Relaxed crystal structures

Ni8Pt (I4/mmm), relaxed in r2SCAN:
{"group": "I4/mmm", "cell": {"a": 7.519, "c": 3.544}, "sites": [["Ni", "8h", 0.3284, 0.3284, 0], ["Ni", "8i", 0.3381, 0, 0], ["Pt", "2a", 0, 0, 0]]}

Ni8Pt (Immm), relaxed in r2SCAN:
{"group": "Immm", "cell": {"a": 2.549, "b": 7.52, "c": 10.514}, "sites": [["Pt", "2a", 0, 0, 0], ["Ni", "4g", 0, 0.34, 0], ["Ni", "4i", 0, 0, 0.3342], ["Ni", "8l", 0, 0.3281, 0.3288]]}

Ni2Pt (Immm), relaxed in r2SCAN:
{"group": "Immm", "cell": {"a": 2.661, "b": 7.767, "c": 3.575}, "sites": [["Pt", "2a", 0, 0, 0], ["Ni", "4g", 0, 0.3294, 0]]}
